Relaxed structures from a DFT study of these cases:
- the reaction OH* + AcOH → OAc* + H2O (AcOH = acetic acid) on amorphous HfO2 with 6.7 OH per nm²
- acetic acid adsorbed on amorphous HfO2 with 6.7 OH per nm²
- the reaction AcOH → OAc* + H* (by O-H scission; AcOH = acetic acid) on amorphous HfO2 with 6.7 OH per nm²

They can include metastable forms and reference structures, such as a clean host or a free molecule. Learned potentials proposed many of the starting structures, and made any amorphous part.

A slab (C2H18Hf28O65), relaxed in r2SCAN+rVV10 with the first 49 atoms held:
113
Lattice="11.0452 0 0 -0.3012 10.8186 0 0 0 32.5" pbc="T T F"
H 3.936 6.808 6
O 4.146 7.474 6.655
H 0.503 1.544 7.021
H 2.618 3.776 7.006
O 1.034 0.885 7.479
O 1.971 3.436 7.627
H 6.892 8.544 7.691
O 1.544 9.102 7.87
O 9.528 8.735 8.066
Hf 3.057 7.979 8.209
H 4.377 10.627 8.22
O 2.018 6.307 8.3
O 4.565 9.685 8.312
O 6.901 8.256 8.61
Hf -0.088 9.996 8.558
O 10.165 4.413 8.75
Hf 2.333 1.742 8.914
O 4.261 1.958 8.916
Hf 1.026 4.792 8.981
H 6.879 6.044 8.958
O 9.872 0.572 9.287
O 6.962 5.309 9.578
O 7.57 2.533 9.751
Hf 8.725 8.243 9.782
O 1.72 0.124 9.932
Hf 5.617 9.168 10.042
O 1.548 3.061 10.13
Hf 8.717 4.309 10.109
O 3.958 7.954 10.117
Hf 5.618 2.347 10.356
O 9.403 6.454 10.39
O 10.53 9.066 10.431
O 5.564 0.263 10.567
Hf 8.797 1.012 10.78
O 7.66 9.826 10.836
O 0.983 5.385 10.872
O 5.046 4.194 10.951
O 6.887 7.56 10.973
O 9.74 2.813 11.216
Hf 6.206 5.764 11.69
O 1.466 8.172 11.661
Hf 0.732 10.249 11.7
Hf -0.152 6.857 11.828
Hf 0.517 3.438 11.92
O 7.726 4.499 11.956
O 4.279 2.08 12.061
O 6.846 1.814 12.203
Hf 3.387 7.977 12.179
O 5.192 9.052 12.168
O 9.952 0.153 12.257
O 0.975 1.477 12.329
O 4.174 6.112 12.332
O 2.778 10.164 12.542
Hf 5.189 0.306 12.646
O 10.297 5.037 12.591
Hf 4.025 3.997 12.772
O 9.403 8.084 12.795
Hf 7.381 8.724 12.762
O 2.082 3.871 13.166
O 6.737 6.906 13.479
O 6.684 10.461 13.548
Hf 7.474 3.111 13.62
O 5.776 4.25 13.606
O 0.427 9.899 13.723
O 0.384 6.865 13.924
Hf 10.777 1.064 13.954
O 8.852 1.697 14.247
O -0.087 3.147 14.215
O 3.007 8.103 14.245
O 4.382 0.167 14.502
Hf 10.22 5.142 14.574
Hf 10.16 8.568 14.749
Hf 2.233 10.08 14.739
O 8.282 4.683 14.812
H 5.805 4.864 14.913
O 7.98 8.789 14.86
O 3.197 5.205 15.016
O 1.546 1.218 15.051
O 6.521 1.855 15.062
Hf 1.851 3.31 15.161
Hf 7.916 0.158 15.253
O 3.875 2.855 15.271
Hf 7.417 6.694 15.377
Hf 1.926 6.796 15.379
O 9.684 10.521 15.464
O 9.457 6.821 15.626
O 0.733 5.027 15.83
O 5.887 5.305 15.837
O 0.975 8.611 15.862
Hf 4.899 1.308 16.071
O 6.066 10.587 16.618
H 10.485 0.443 16.678
O 3.055 10.695 16.691
Hf 4.192 4.671 16.787
O 6.613 7.645 16.943
H 5.962 9.644 16.851
O 8.461 1.461 17.114
O 2.378 3.561 17.244
O 2.956 6.457 17.166
O 10.657 1.153 17.414
H 2.423 10.789 17.41
H 6.049 7.127 17.539
C 9.537 1.781 17.633
O 5.105 2.819 17.573
H 1.716 4.122 17.664
H 10.021 3.806 17.937
H 3.163 6.909 17.988
H 5.907 2.879 18.096
C 9.655 2.965 18.535
O 4.899 5.541 18.48
H 8.687 3.232 18.948
H 5.502 5.117 19.092
H 10.383 2.779 19.323

A slab (C2H18Hf28O65), relaxed in r2SCAN+rVV10 with the first 49 atoms held:
113
Lattice="11.0452 0 0 -0.3012 10.8186 0 0 0 32.5" pbc="T T F"
H 3.936 6.808 6
O 4.146 7.474 6.655
H 0.503 1.544 7.021
H 2.618 3.776 7.006
O 1.034 0.885 7.479
O 1.971 3.436 7.627
H 6.892 8.544 7.691
O 1.544 9.102 7.87
O 9.528 8.735 8.066
Hf 3.057 7.979 8.209
H 4.377 10.627 8.22
O 2.018 6.307 8.3
O 4.565 9.685 8.312
O 6.901 8.256 8.61
Hf -0.088 9.996 8.558
O 10.165 4.413 8.75
Hf 2.333 1.742 8.914
O 4.261 1.958 8.916
Hf 1.026 4.792 8.981
H 6.879 6.044 8.958
O 9.872 0.572 9.287
O 6.962 5.309 9.578
O 7.57 2.533 9.751
Hf 8.725 8.243 9.782
O 1.72 0.124 9.932
Hf 5.617 9.168 10.042
O 1.548 3.061 10.13
Hf 8.717 4.309 10.109
O 3.958 7.954 10.117
Hf 5.618 2.347 10.356
O 9.403 6.454 10.39
O 10.53 9.066 10.431
O 5.564 0.263 10.567
Hf 8.797 1.012 10.78
O 7.66 9.826 10.836
O 0.983 5.385 10.872
O 5.046 4.194 10.951
O 6.887 7.56 10.973
O 9.74 2.813 11.216
Hf 6.206 5.764 11.69
O 1.466 8.172 11.661
Hf 0.732 10.249 11.7
Hf -0.152 6.857 11.828
Hf 0.517 3.438 11.92
O 7.726 4.499 11.956
O 4.279 2.08 12.061
O 6.846 1.814 12.203
Hf 3.387 7.977 12.179
O 5.192 9.052 12.168
O 9.952 0.153 12.257
O 0.975 1.477 12.328
O 4.174 6.112 12.333
O 2.778 10.164 12.542
Hf 5.189 0.307 12.647
O 10.297 5.037 12.591
Hf 4.025 3.998 12.772
O 9.403 8.084 12.796
Hf 7.381 8.724 12.762
O 2.082 3.87 13.165
O 6.737 6.906 13.479
O 6.684 10.461 13.548
Hf 7.474 3.111 13.62
O 5.775 4.25 13.607
O 0.427 9.898 13.723
O 0.383 6.865 13.924
Hf 10.777 1.064 13.953
O 8.852 1.697 14.247
O -0.087 3.147 14.215
O 3.007 8.103 14.245
O 4.382 0.168 14.501
Hf 10.22 5.142 14.574
Hf 10.16 8.568 14.75
Hf 2.233 10.079 14.739
O 8.283 4.683 14.814
H 5.804 4.864 14.914
O 7.98 8.788 14.861
O 1.547 1.218 15.049
O 3.196 5.205 15.014
O 6.52 1.855 15.061
Hf 1.851 3.309 15.16
Hf 7.916 0.158 15.253
O 3.875 2.855 15.272
Hf 7.417 6.694 15.378
Hf 1.926 6.795 15.378
O 9.684 10.521 15.465
O 9.457 6.821 15.627
O 0.733 5.027 15.83
O 5.887 5.305 15.838
O 0.976 8.61 15.862
Hf 4.9 1.308 16.071
O 6.068 10.588 16.62
H 10.487 0.46 16.676
O 3.057 10.692 16.691
Hf 4.191 4.67 16.786
O 6.614 7.644 16.944
H 5.962 9.646 16.853
O 8.458 1.469 17.111
O 2.377 3.56 17.244
O 2.956 6.457 17.165
O 10.658 1.181 17.399
H 2.429 10.779 17.413
H 6.05 7.128 17.541
C 9.535 1.805 17.616
O 5.107 2.818 17.572
H 1.714 4.12 17.664
H 9.965 3.849 17.869
H 3.164 6.906 17.988
H 5.915 2.882 18.087
C 9.652 3.006 18.495
O 4.895 5.538 18.481
H 8.691 3.25 18.941
H 5.488 5.112 19.1
H 10.414 2.858 19.257

A slab (C2H18Hf28O65), relaxed in r2SCAN+rVV10 with the first 49 atoms held:
113
Lattice="11.0452 0 0 -0.3012 10.8186 0 0 0 32.5" pbc="T T F"
H 3.936 6.808 6
O 4.146 7.474 6.655
H 0.503 1.544 7.021
H 2.618 3.776 7.006
O 1.034 0.885 7.479
O 1.971 3.436 7.627
H 6.892 8.544 7.691
O 1.544 9.102 7.87
O 9.528 8.735 8.066
Hf 3.057 7.979 8.209
H 4.377 10.627 8.22
O 2.018 6.307 8.3
O 4.565 9.685 8.312
O 6.901 8.256 8.61
Hf -0.088 9.996 8.558
O 10.165 4.413 8.75
Hf 2.333 1.742 8.914
O 4.261 1.958 8.916
Hf 1.026 4.792 8.981
H 6.879 6.044 8.958
O 9.872 0.572 9.287
O 6.962 5.309 9.578
O 7.57 2.533 9.751
Hf 8.725 8.243 9.782
O 1.72 0.124 9.932
Hf 5.617 9.168 10.042
O 1.548 3.061 10.13
Hf 8.717 4.309 10.109
O 3.958 7.954 10.117
Hf 5.618 2.347 10.356
O 9.403 6.454 10.39
O 10.53 9.066 10.431
O 5.564 0.263 10.567
Hf 8.797 1.012 10.78
O 7.66 9.826 10.836
O 0.983 5.385 10.872
O 5.046 4.194 10.951
O 6.887 7.56 10.973
O 9.74 2.813 11.216
Hf 6.206 5.764 11.69
O 1.466 8.172 11.661
Hf 0.732 10.249 11.7
Hf -0.152 6.857 11.828
Hf 0.517 3.438 11.92
O 7.726 4.499 11.956
O 4.279 2.08 12.061
O 6.846 1.814 12.203
Hf 3.387 7.977 12.179
O 5.192 9.052 12.168
O 9.967 0.176 12.258
O 0.994 1.487 12.346
O 4.173 6.119 12.336
Hf 5.159 0.298 12.635
O 10.289 5.041 12.593
O 2.793 10.19 12.554
Hf 4.031 3.98 12.794
O 9.405 8.109 12.816
Hf 7.377 8.673 12.759
O 2.074 3.945 13.147
O 6.758 6.867 13.46
O 6.71 10.454 13.488
Hf 7.483 3.142 13.585
O 5.798 4.287 13.587
O 0.452 9.917 13.729
O 0.419 6.865 13.902
Hf 10.786 1.066 13.985
O -0.069 3.154 14.212
O 3.019 8.126 14.249
O 8.858 1.739 14.282
O 4.47 0.1 14.538
Hf 10.259 5.154 14.579
O 8.301 4.71 14.82
H 5.725 5.007 14.844
Hf 10.169 8.617 14.761
Hf 2.259 10.097 14.758
O 7.886 8.731 14.91
O 6.547 1.887 15.039
O 3.884 2.85 15.031
O 3.207 5.248 15.035
Hf 7.89 0.149 15.146
O 1.555 1.232 15.079
Hf 1.868 3.333 15.123
Hf 7.511 6.645 15.39
Hf 1.923 6.816 15.372
O 9.601 10.522 15.383
O 9.534 6.845 15.585
O 0.768 5.031 15.819
O 5.824 5.442 15.766
O 0.989 8.647 15.854
Hf 4.883 1.43 16.017
H 9.163 2.722 16.721
O 3.112 10.772 16.704
O 6.546 0.059 16.761
Hf 4.203 4.789 16.816
O 2.448 3.545 17.188
O 2.912 6.508 17.198
H 6.096 10.063 17.254
H 2.792 0.074 17.428
O 7.256 7.024 17.362
O 5.099 2.938 17.471
H 1.761 4.066 17.623
C 9.22 2.814 17.813
H 6.42 6.751 17.784
H 5.911 3.072 18.002
O 8.993 5.149 17.96
H 8.323 5.917 17.957
H 3.075 6.977 18.019
H 10.268 2.96 18.073
C 8.398 4.003 18.205
H 8.831 1.91 18.274
O 4.966 5.663 18.455
O 7.272 3.914 18.68
H 5.67 5.174 18.902

A slab (C2H18Hf28O65), relaxed in r2SCAN+rVV10 with the first 49 atoms held:
113
Lattice="11.0452 0 0 -0.3012 10.8186 0 0 0 32.5" pbc="T T F"
H 3.936 6.808 6
O 4.146 7.474 6.655
H 0.503 1.544 7.021
H 2.618 3.776 7.006
O 1.034 0.885 7.479
O 1.971 3.436 7.627
H 6.892 8.544 7.691
O 1.544 9.102 7.87
O 9.528 8.735 8.066
Hf 3.057 7.979 8.209
H 4.377 10.627 8.22
O 2.018 6.307 8.3
O 4.565 9.685 8.312
O 6.901 8.256 8.61
Hf -0.088 9.996 8.558
O 10.165 4.413 8.75
Hf 2.333 1.742 8.914
O 4.261 1.958 8.916
Hf 1.026 4.792 8.981
H 6.879 6.044 8.958
O 9.872 0.572 9.287
O 6.962 5.309 9.578
O 7.57 2.533 9.751
Hf 8.725 8.243 9.782
O 1.72 0.124 9.932
Hf 5.617 9.168 10.042
O 1.548 3.061 10.13
Hf 8.717 4.309 10.109
O 3.958 7.954 10.117
Hf 5.618 2.347 10.356
O 9.403 6.454 10.39
O 10.53 9.066 10.431
O 5.564 0.263 10.567
Hf 8.797 1.012 10.78
O 7.66 9.826 10.836
O 0.983 5.385 10.872
O 5.046 4.194 10.951
O 6.887 7.56 10.973
O 9.74 2.813 11.216
Hf 6.206 5.764 11.69
O 1.466 8.172 11.661
Hf 0.732 10.249 11.7
Hf -0.152 6.857 11.828
Hf 0.517 3.438 11.92
O 7.726 4.499 11.956
O 4.279 2.08 12.061
O 6.846 1.814 12.203
Hf 3.387 7.977 12.179
O 5.192 9.052 12.168
O 9.953 0.152 12.256
O 0.976 1.477 12.33
O 4.175 6.112 12.332
O 2.78 10.163 12.542
Hf 5.187 0.306 12.647
O 10.297 5.038 12.592
Hf 4.025 3.998 12.771
O 9.402 8.084 12.794
Hf 7.38 8.725 12.761
O 2.083 3.869 13.166
O 6.736 6.906 13.478
O 6.683 10.461 13.548
Hf 7.474 3.109 13.622
O 5.775 4.247 13.607
O 0.429 9.898 13.723
O 0.382 6.866 13.924
Hf 10.778 1.064 13.954
O 8.852 1.695 14.248
O -0.087 3.147 14.215
O 3.008 8.104 14.245
O 4.379 0.174 14.501
Hf 10.22 5.142 14.575
Hf 10.161 8.565 14.746
Hf 2.234 10.079 14.74
O 8.281 4.682 14.813
H 5.804 4.859 14.917
O 7.981 8.787 14.859
O 3.199 5.203 15.014
O 1.544 1.218 15.054
O 6.524 1.855 15.068
Hf 1.852 3.31 15.161
Hf 7.917 0.157 15.254
O 3.874 2.854 15.282
Hf 7.415 6.693 15.374
Hf 1.927 6.795 15.379
O 9.686 10.518 15.462
O 9.455 6.82 15.628
O 0.735 5.029 15.826
O 5.887 5.301 15.84
O 0.976 8.609 15.862
Hf 4.902 1.305 16.076
O 6.064 10.58 16.615
H 10.487 0.409 16.681
O 3.059 10.689 16.692
Hf 4.189 4.667 16.789
H 5.96 9.637 16.843
O 6.605 7.647 16.936
O 8.467 1.427 17.128
O 2.369 3.569 17.247
O 2.954 6.456 17.166
O 10.657 1.095 17.444
H 2.432 10.773 17.416
H 6.037 7.131 17.529
O 5.098 2.815 17.579
C 9.537 1.716 17.677
H 1.705 4.138 17.652
H 3.165 6.907 17.987
H 5.885 2.877 18.124
H 9.511 3.782 18.083
O 4.898 5.543 18.479
C 9.626 2.85 18.644
H 5.514 5.135 19.088
H 10.58 2.857 19.163
H 8.802 2.792 19.355

A slab (C2H18Hf28O65), relaxed in r2SCAN+rVV10 with the first 49 atoms held:
113
Lattice="11.0452 0 0 -0.3012 10.8186 0 0 0 32.5" pbc="T T F"
H 3.936 6.808 6
O 4.146 7.474 6.655
H 0.503 1.544 7.021
H 2.618 3.776 7.006
O 1.034 0.885 7.479
O 1.971 3.436 7.627
H 6.892 8.544 7.691
O 1.544 9.102 7.87
O 9.528 8.735 8.066
Hf 3.057 7.979 8.209
H 4.377 10.627 8.22
O 2.018 6.307 8.3
O 4.565 9.685 8.312
O 6.901 8.256 8.61
Hf -0.088 9.996 8.558
O 10.165 4.413 8.75
Hf 2.333 1.742 8.914
O 4.261 1.958 8.916
Hf 1.026 4.792 8.981
H 6.879 6.044 8.958
O 9.872 0.572 9.287
O 6.962 5.309 9.578
O 7.57 2.533 9.751
Hf 8.725 8.243 9.782
O 1.72 0.124 9.932
Hf 5.617 9.168 10.042
O 1.548 3.061 10.13
Hf 8.717 4.309 10.109
O 3.958 7.954 10.117
Hf 5.618 2.347 10.356
O 9.403 6.454 10.39
O 10.53 9.066 10.431
O 5.564 0.263 10.567
Hf 8.797 1.012 10.78
O 7.66 9.826 10.836
O 0.983 5.385 10.872
O 5.046 4.194 10.951
O 6.887 7.56 10.973
O 9.74 2.813 11.216
Hf 6.206 5.764 11.69
O 1.466 8.172 11.661
Hf 0.732 10.249 11.7
Hf -0.152 6.857 11.828
Hf 0.517 3.438 11.92
O 7.726 4.499 11.956
O 4.279 2.08 12.061
O 6.846 1.814 12.203
Hf 3.387 7.977 12.179
O 5.192 9.052 12.168
O 9.952 0.159 12.266
O 0.975 1.473 12.338
O 4.175 6.111 12.33
O 2.8 10.166 12.542
Hf 5.145 0.3 12.629
O 10.299 5.033 12.593
Hf 7.384 8.704 12.743
Hf 4.024 4.009 12.767
O 9.406 8.09 12.788
O 2.091 3.845 13.163
O 6.735 6.885 13.464
O 6.671 10.456 13.504
Hf 7.474 3.119 13.619
O 5.766 4.232 13.628
O 0.455 9.903 13.732
O 0.389 6.867 13.911
Hf 10.79 1.058 13.993
O -0.073 3.149 14.238
O 3.035 8.114 14.244
O 8.858 1.72 14.256
O 4.38 0.259 14.5
Hf 10.228 5.15 14.578
O 8.279 4.7 14.797
Hf 10.166 8.591 14.751
O 7.948 8.761 14.827
Hf 2.254 10.089 14.771
H 5.806 4.863 14.948
O 3.213 5.178 14.987
Hf 7.915 0.128 15.147
O 1.582 1.22 15.073
O 6.576 1.859 15.138
Hf 1.863 3.314 15.169
O 3.904 2.867 15.365
Hf 7.423 6.698 15.361
Hf 1.943 6.797 15.368
O 9.631 10.516 15.393
O 9.458 6.835 15.617
O 0.756 5.052 15.809
O 5.884 5.315 15.865
O 1.002 8.601 15.854
Hf 4.932 1.298 16.12
O 3.185 10.607 16.705
O 6.243 10.654 16.71
Hf 4.163 4.664 16.778
O 6.621 7.697 16.917
H 6.154 9.704 16.936
O 2.987 6.444 17.148
O 2.331 3.622 17.261
H 6.036 7.184 17.488
H 3.112 10.033 17.484
O 5.038 2.804 17.64
H 1.66 4.213 17.622
H 3.204 7.131 17.818
O 4.984 5.471 18.539
H 5.175 2.764 18.588
O 3.618 8.563 18.645
H 5.809 5.051 18.803
H 4.94 6.706 19.383
C 4.486 8.605 19.517
H 5.804 10.242 19.603
O 5.128 7.556 19.954
C 4.92 9.894 20.143
H 4.134 10.639 20.05
H 5.201 9.749 21.184

A slab (C2H18Hf28O65), relaxed in r2SCAN+rVV10 with the first 49 atoms held:
113
Lattice="11.0452 0 0 -0.3012 10.8186 0 0 0 32.5" pbc="T T F"
H 3.936 6.808 6
O 4.146 7.474 6.655
H 0.503 1.544 7.021
H 2.618 3.776 7.006
O 1.034 0.885 7.479
O 1.971 3.436 7.627
H 6.892 8.544 7.691
O 1.544 9.102 7.87
O 9.528 8.735 8.066
Hf 3.057 7.979 8.209
H 4.377 10.627 8.22
O 2.018 6.307 8.3
O 4.565 9.685 8.312
O 6.901 8.256 8.61
Hf -0.088 9.996 8.558
O 10.165 4.413 8.75
Hf 2.333 1.742 8.914
O 4.261 1.958 8.916
Hf 1.026 4.792 8.981
H 6.879 6.044 8.958
O 9.872 0.572 9.287
O 6.962 5.309 9.578
O 7.57 2.533 9.751
Hf 8.725 8.243 9.782
O 1.72 0.124 9.932
Hf 5.617 9.168 10.042
O 1.548 3.061 10.13
Hf 8.717 4.309 10.109
O 3.958 7.954 10.117
Hf 5.618 2.347 10.356
O 9.403 6.454 10.39
O 10.53 9.066 10.431
O 5.564 0.263 10.567
Hf 8.797 1.012 10.78
O 7.66 9.826 10.836
O 0.983 5.385 10.872
O 5.046 4.194 10.951
O 6.887 7.56 10.973
O 9.74 2.813 11.216
Hf 6.206 5.764 11.69
O 1.466 8.172 11.661
Hf 0.732 10.249 11.7
Hf -0.152 6.857 11.828
Hf 0.517 3.438 11.92
O 7.726 4.499 11.956
O 4.279 2.08 12.061
O 6.846 1.814 12.203
Hf 3.387 7.977 12.179
O 5.192 9.052 12.168
O 9.925 0.161 12.292
O 0.961 1.461 12.317
O 4.173 6.111 12.33
O 2.794 10.178 12.549
Hf 5.148 0.302 12.634
O 10.287 5.049 12.581
Hf 7.385 8.705 12.739
Hf 4.015 4.009 12.775
O 9.403 8.084 12.78
O 2.091 3.835 13.191
O 6.735 6.894 13.467
O 6.678 10.457 13.498
Hf 7.48 3.119 13.611
O 5.768 4.225 13.618
O 0.436 9.898 13.722
O 0.385 6.875 13.912
Hf 10.791 1.075 13.986
O -0.075 3.159 14.135
O 3.022 8.101 14.231
O 8.854 1.71 14.279
O 4.436 0.147 14.536
Hf 10.225 5.136 14.567
Hf 10.167 8.568 14.734
Hf 2.25 10.079 14.746
O 8.281 4.694 14.794
O 7.971 8.783 14.824
H 5.815 4.86 14.92
O 1.616 1.189 15.003
O 3.218 5.199 15.008
Hf 7.905 0.128 15.145
O 6.554 1.857 15.096
Hf 1.817 3.291 15.213
O 3.87 2.847 15.346
Hf 7.425 6.691 15.368
Hf 1.94 6.79 15.364
O 9.66 10.516 15.465
O 9.461 6.827 15.611
O 0.754 5.061 15.796
O 5.902 5.309 15.837
O 0.991 8.616 15.852
Hf 4.921 1.321 16.093
O 10.92 2.399 16.745
O 3.11 10.664 16.71
O 6.255 10.701 16.724
H 10.639 0.098 16.823
Hf 4.2 4.684 16.792
O 6.644 7.661 16.937
H 6.164 9.769 17.002
O 2.972 6.474 17.156
O 2.383 3.645 17.278
H 6.056 7.158 17.522
H 2.516 10.648 17.465
O 5.067 2.812 17.615
H 1.691 4.225 17.617
O 10.922 0.406 17.753
C 0.003 1.711 17.758
H 3.188 6.945 17.964
H 5.59 2.841 18.417
O 4.93 5.565 18.474
H 5.662 5.229 18.994
C 0.328 2.278 19.103
H 1.415 2.29 19.208
H -0.025 3.304 19.169
H 10.949 1.667 19.896

A slab (H14Hf28O63), relaxed in r2SCAN+rVV10 with the first 49 atoms held:
105
Lattice="11.0452 0 0 -0.3012 10.8186 0 0 0 32.5" pbc="T T F"
H 3.936 6.808 6
O 4.146 7.474 6.655
H 0.503 1.544 7.021
H 2.618 3.776 7.006
O 1.034 0.885 7.479
O 1.971 3.436 7.627
H 6.892 8.544 7.691
O 1.544 9.102 7.87
O 9.528 8.735 8.066
Hf 3.057 7.979 8.209
H 4.377 10.627 8.22
O 2.018 6.307 8.3
O 4.565 9.685 8.312
O 6.901 8.256 8.61
Hf -0.088 9.996 8.558
O 10.165 4.413 8.75
Hf 2.333 1.742 8.914
O 4.261 1.958 8.916
Hf 1.026 4.792 8.981
H 6.879 6.044 8.958
O 9.872 0.572 9.287
O 6.962 5.309 9.578
O 7.57 2.533 9.751
Hf 8.725 8.243 9.782
O 1.72 0.124 9.932
Hf 5.617 9.168 10.042
O 1.548 3.061 10.13
Hf 8.717 4.309 10.109
O 3.958 7.954 10.117
Hf 5.618 2.347 10.356
O 9.403 6.454 10.39
O 10.53 9.066 10.431
O 5.564 0.263 10.567
Hf 8.797 1.012 10.78
O 7.66 9.826 10.836
O 0.983 5.385 10.872
O 5.046 4.194 10.951
O 6.887 7.56 10.973
O 9.74 2.813 11.216
Hf 6.206 5.764 11.69
O 1.466 8.172 11.661
Hf 0.732 10.249 11.7
Hf -0.152 6.857 11.828
Hf 0.517 3.438 11.92
O 7.726 4.499 11.956
O 4.279 2.08 12.061
O 6.846 1.814 12.203
Hf 3.387 7.977 12.179
O 5.192 9.052 12.168
O 9.957 0.164 12.262
O 0.979 1.477 12.338
O 4.173 6.113 12.329
Hf 5.154 0.3 12.635
O 10.298 5.038 12.595
O 2.797 10.177 12.55
Hf 7.383 8.696 12.745
Hf 4.026 4.006 12.764
O 9.406 8.089 12.791
O 2.089 3.869 13.16
O 6.734 6.884 13.466
O 6.69 10.459 13.488
Hf 7.481 3.125 13.611
O 5.772 4.24 13.608
O 0.45 9.904 13.728
O 0.391 6.87 13.917
Hf 10.789 1.063 13.99
O -0.072 3.154 14.23
O 3.019 8.108 14.241
O 8.86 1.725 14.263
O 4.432 0.152 14.532
Hf 10.225 5.152 14.58
O 8.282 4.699 14.803
Hf 10.157 8.594 14.752
O 7.94 8.762 14.835
Hf 2.248 10.085 14.76
H 5.796 4.864 14.924
O 3.202 5.196 15.015
Hf 7.913 0.127 15.141
O 1.574 1.224 15.069
O 6.564 1.864 15.094
Hf 1.863 3.329 15.163
O 3.901 2.856 15.311
Hf 7.419 6.694 15.377
Hf 1.931 6.801 15.373
O 9.629 10.518 15.393
O 9.461 6.838 15.618
O 0.747 5.048 15.82
O 5.879 5.309 15.842
O 0.994 8.619 15.859
Hf 4.93 1.324 16.089
O 3.116 10.678 16.709
O 6.25 10.703 16.715
Hf 4.189 4.671 16.805
O 6.64 7.641 16.957
H 6.156 9.775 17.006
O 2.352 3.588 17.249
O 2.963 6.458 17.165
H 6.054 7.136 17.541
H 2.513 10.734 17.456
O 5.054 2.805 17.612
H 1.682 4.16 17.639
H 3.169 6.92 17.98
H 5.507 2.816 18.456
O 4.909 5.535 18.49
H 5.631 5.198 19.023

A slab (H14Hf28O63), relaxed in r2SCAN+rVV10 with the first 49 atoms held:
105
Lattice="11.0452 0 0 -0.3012 10.8186 0 0 0 32.5" pbc="T T F"
H 3.936 6.808 6
O 4.147 7.473 6.655
H 0.503 1.544 7.021
H 2.618 3.776 7.005
O 1.034 0.885 7.479
O 1.971 3.436 7.627
H 6.892 8.544 7.691
O 1.544 9.102 7.869
O 9.528 8.735 8.066
Hf 3.057 7.979 8.209
H 4.377 10.627 8.22
O 2.018 6.307 8.3
O 4.565 9.685 8.312
O 6.901 8.257 8.61
Hf -0.088 9.996 8.559
O 10.165 4.413 8.75
Hf 2.333 1.742 8.914
O 4.261 1.958 8.916
Hf 1.026 4.792 8.981
H 6.879 6.044 8.958
O 9.872 0.572 9.287
O 6.962 5.309 9.578
O 7.571 2.533 9.751
Hf 8.725 8.243 9.782
O 1.72 0.124 9.932
Hf 5.617 9.168 10.042
O 1.548 3.061 10.13
Hf 8.717 4.309 10.109
O 3.958 7.954 10.117
Hf 5.618 2.347 10.356
O 9.403 6.454 10.389
O 10.53 9.066 10.431
O 5.564 0.263 10.567
Hf 8.797 1.012 10.78
O 7.66 9.826 10.836
O 0.983 5.385 10.872
O 5.046 4.194 10.951
O 6.887 7.56 10.973
O 9.74 2.813 11.216
Hf 6.206 5.764 11.69
O 1.466 8.172 11.661
Hf 0.733 10.249 11.7
Hf -0.152 6.857 11.828
Hf 0.517 3.438 11.92
O 7.726 4.499 11.956
O 4.279 2.079 12.061
O 6.846 1.814 12.203
Hf 3.387 7.977 12.179
O 5.192 9.052 12.168
O 9.957 0.164 12.263
O 0.98 1.477 12.339
O 4.173 6.113 12.327
O 2.797 10.177 12.548
Hf 5.153 0.3 12.634
O 10.298 5.037 12.595
Hf 7.383 8.697 12.744
Hf 4.026 4.005 12.766
O 9.407 8.091 12.791
O 2.089 3.87 13.161
O 6.733 6.884 13.467
O 6.69 10.459 13.487
Hf 7.481 3.125 13.61
O 5.773 4.241 13.608
O 0.451 9.904 13.728
O 0.391 6.87 13.918
Hf 10.79 1.062 13.99
O -0.071 3.154 14.23
O 3.018 8.109 14.241
O 8.86 1.724 14.261
O 4.432 0.149 14.532
Hf 10.225 5.152 14.58
O 8.281 4.697 14.805
Hf 10.157 8.594 14.752
O 7.942 8.763 14.833
Hf 2.248 10.083 14.761
H 5.797 4.866 14.923
O 3.203 5.199 15.014
Hf 7.913 0.128 15.14
O 1.573 1.225 15.07
O 6.563 1.864 15.092
Hf 1.863 3.326 15.162
O 3.903 2.858 15.302
Hf 7.419 6.693 15.376
Hf 1.93 6.8 15.374
O 9.63 10.518 15.393
O 9.46 6.838 15.618
O 0.747 5.048 15.819
O 5.881 5.308 15.842
O 0.995 8.619 15.859
Hf 4.93 1.324 16.086
O 3.116 10.678 16.71
O 6.248 10.701 16.711
Hf 4.188 4.672 16.802
O 6.639 7.646 16.954
H 6.155 9.773 16.999
O 2.351 3.588 17.247
O 2.959 6.454 17.169
H 6.048 7.145 17.535
H 2.513 10.733 17.456
O 5.047 2.803 17.612
H 1.68 4.162 17.632
H 3.166 6.918 17.984
H 5.438 2.806 18.486
O 4.918 5.534 18.486
H 5.672 5.209 18.979
